Relaxed point defects in CeMn2Ge4O12 (P4/nbm)

Each is one defect in a periodic cell, named by the atoms that it adds and removes. Nearby atoms may have rearranged, and its site needn't be the most stable one. Unless it was free, the lattice is the bulk crystal's, which may come from another functional.

One interstitial Ni atom (Ce4Ge16Mn8NiO48, net moment 2 μB), relaxed in r2SCAN+U with the lattice free:
77
Lattice="-0.0522 0.0521 9.885 -0.1215 9.955 0.0525 -9.955 0.1214 0.0525" pbc="T T T"
O -6.594 0.749 1.292
O -9.33 1.735 1.264
O -5.513 3.451 1.309
O -8.376 4.509 1.264
O -3.453 5.512 1.309
O -0.751 6.593 1.292
O -4.51 8.375 1.264
O -1.737 9.329 1.264
O -3.645 1.258 1.58
O -1.259 3.643 1.58
O -8.774 8.773 1.725
O -6.423 6.422 1.81
Ge -2.461 0.217 2.466
Ge -4.696 2.371 2.45
Ge -0.218 2.459 2.466
Ge -2.372 4.694 2.45
Ni -5.047 5.046 2.52
Ge -7.723 5.398 2.583
Ge -9.877 7.633 2.566
Ge -5.399 7.722 2.583
Ge -7.634 9.875 2.566
O -3.67 3.669 3.226
O -1.32 1.319 3.307
O -8.836 6.449 3.453
O -6.45 8.835 3.453
O -9.344 3.499 3.741
O -6.645 4.579 3.726
O -4.581 6.643 3.726
O -3.501 9.343 3.741
O -8.358 0.763 3.768
O -5.585 1.717 3.769
O -1.719 5.584 3.769
O -0.765 8.357 3.768
Mn -4.986 0.091 4.993
Ce -7.5 2.602 4.997
Mn -0.092 4.985 4.993
Ce -2.604 7.499 4.997
Mn -0.147 9.979 5.014
Mn -5.282 5.28 5.335
O -6.638 0.745 6.222
O -9.386 1.81 6.201
O -5.645 3.421 6.2
O -8.354 4.538 6.185
O -3.422 5.644 6.2
O -0.746 6.637 6.222
O -4.54 8.353 6.185
O -1.811 9.385 6.201
O -3.727 1.332 6.546
O -1.334 3.725 6.546
O -6.452 6.45 6.713
O -8.795 8.794 6.677
Ge -2.526 0.292 7.399
Ge -4.778 2.501 7.387
Ge -0.293 2.525 7.399
Ge -2.503 4.777 7.387
Ge -7.644 5.367 7.53
Ge -9.853 7.619 7.519
Ge -5.368 7.643 7.53
Ge -7.621 9.852 7.519
O -1.352 1.351 8.241
O -3.695 3.693 8.204
O -8.813 6.419 8.371
O -6.42 8.811 8.371
O -8.335 0.759 8.717
O -5.607 1.792 8.732
O -9.401 3.507 8.696
O -6.724 4.5 8.717
O -1.793 5.606 8.732
O -4.501 6.723 8.717
O -0.761 8.334 8.717
O -3.509 9.399 8.696
Mn -4.864 4.863 9.582
Ce -7.542 2.645 9.921
Mn -10.055 5.159 9.925
Ce -2.646 7.541 9.921
Mn -5.16 10.053 9.925
Mn -10.122 10.12 9.956
